Relaxed structures: P-3m1 SnS2(0001) on P-6m2 InSe(0001)

4 cells of SnS2(0001) on 3 of InSe(0001), with [2-1-10] along [1-100]; the film is strained by −4.8% and −4.8% in the plane and +4.6% along its normal. The learned potential PET-MAD placed the film on the substrate, for up to three pairs of terminations. DFT then relaxed up to 6 Å on each side of the interface, with the rest of the substrate held and the rest of the film rigid, and the same atoms of each slab alone.

The interface (24 In, 32 S, 24 Se and 16 Sn atoms), relaxed in r2SCAN+rVV10:
96
Lattice="0 6.9732 0 -6.039 -3.4866 0 0 0 69.12" pbc="T T F"
Se -6.034 -3.48 6.732
Se -4.021 0.007 6.732
Se -2.008 3.493 6.732
In -6.034 -1.156 8.004
In -2.008 -1.156 8.004
In -4.021 2.331 8.004
In -2.013 -1.162 10.793
In -4.026 2.324 10.793
In 0 2.324 10.793
Se -4.026 0 12.061
Se 0 0 12.061
Se -2.013 3.487 12.061
Se -4.026 -2.324 15.183
Se -2.013 1.162 15.183
Se 0 4.649 15.183
In -4.026 0 16.451
In 0 0 16.451
In -2.013 3.487 16.451
In -4.026 0 19.238
In 0 0 19.238
In -2.013 3.487 19.238
Se -4.026 -2.324 20.506
Se -2.013 1.162 20.506
Se 0 4.649 20.506
Se -4.026 0 23.628
Se 0 0 23.628
Se -2.013 3.487 23.628
In -2.013 -1.162 24.896
In -4.026 2.324 24.896
In 0 2.324 24.896
In -2.013 -1.162 27.684
In -4.026 2.324 27.684
In 0 2.324 27.684
Se -4.026 0 28.951
Se 0 0 28.951
Se -2.013 3.487 28.951
Se -4.026 -2.324 32.073
Se -2.013 1.162 32.073
Se 0 4.649 32.073
In -6.038 -3.486 33.334
In -4.027 0 33.335
In -2.014 3.486 33.335
In -4.034 -0.005 36.119
In -6.036 3.484 36.116
In -2.019 3.48 36.119
Se -2.015 1.148 37.375
Se -4.024 4.647 37.386
Se -0.011 4.65 37.378
S -2.127 5.725 40.745
S -5.135 0.482 40.758
S -2.127 2.252 40.758
S -5.16 3.975 40.753
Sn -3.131 0.494 42.279
Sn -0.115 2.236 42.286
Sn -3.137 3.983 42.275
Sn -0.115 5.72 42.274
S -4.137 -1.253 43.804
S -1.124 0.491 43.805
S -4.142 2.237 43.8
S -1.121 3.985 43.802
S -5.161 0.485 46.852
S -2.142 2.229 46.852
S -5.161 3.972 46.852
S -2.142 5.715 46.852
Sn -3.149 0.486 48.382
Sn -0.13 2.229 48.382
Sn -3.149 3.972 48.382
Sn -0.13 5.715 48.382
S -4.157 -1.259 49.91
S -1.138 0.484 49.91
S -4.157 2.227 49.91
S -1.138 3.971 49.91
S -5.161 0.485 53.055
S -2.142 2.229 53.055
S -5.161 3.972 53.055
S -2.142 5.715 53.055
Sn -3.149 0.486 54.585
Sn -0.13 2.229 54.585
Sn -3.149 3.972 54.585
Sn -0.13 5.715 54.585
S -4.157 -1.259 56.112
S -1.138 0.484 56.112
S -4.157 2.227 56.112
S -1.138 3.971 56.112
S -5.162 0.477 59.264
S -2.143 2.22 59.264
S -5.162 3.964 59.264
S -2.143 5.707 59.264
Sn -3.149 0.477 60.793
Sn -0.129 2.22 60.793
Sn -3.149 3.964 60.793
Sn -0.129 5.707 60.793
S -4.156 -1.268 62.32
S -1.137 0.476 62.32
S -4.156 2.219 62.32
S -1.137 3.962 62.32

The strained slab of P-3m1 SnS2(0001) alone (32 S and 16 Sn atoms), relaxed in r2SCAN+rVV10:
48
Lattice="0 6.9732 0 -6.039 -3.4866 0 0 0 35.84" pbc="T T F"
S -5.15 0.491 7.079
S -2.131 2.234 7.079
S -5.15 3.977 7.079
S -2.131 5.721 7.079
Sn -3.135 0.492 8.607
Sn -0.116 2.235 8.607
Sn -3.135 3.978 8.607
Sn -0.116 5.722 8.607
S -4.144 -1.254 10.136
S -1.124 0.49 10.136
S -4.144 2.233 10.136
S -1.124 3.976 10.136
S -5.15 0.49 13.292
S -2.13 2.233 13.292
S -5.15 3.976 13.292
S -2.13 5.72 13.292
Sn -3.138 0.49 14.822
Sn -0.118 2.233 14.822
Sn -3.138 3.976 14.822
Sn -0.118 5.72 14.822
S -4.146 -1.255 16.35
S -1.126 0.489 16.35
S -4.146 2.232 16.35
S -1.126 3.975 16.35
S -5.15 0.49 19.495
S -2.13 2.233 19.495
S -5.15 3.976 19.495
S -2.13 5.72 19.495
Sn -3.138 0.49 21.026
Sn -0.118 2.233 21.026
Sn -3.138 3.976 21.026
Sn -0.118 5.72 21.026
S -4.146 -1.255 22.553
S -1.126 0.489 22.553
S -4.146 2.232 22.553
S -1.126 3.975 22.553
S -5.151 0.481 25.705
S -2.132 2.225 25.705
S -5.151 3.968 25.705
S -2.132 5.711 25.705
Sn -3.137 0.482 27.234
Sn -0.117 2.225 27.234
Sn -3.137 3.968 27.234
Sn -0.117 5.712 27.234
S -4.145 -1.263 28.761
S -1.125 0.48 28.761
S -4.145 2.223 28.761
S -1.125 3.967 28.761
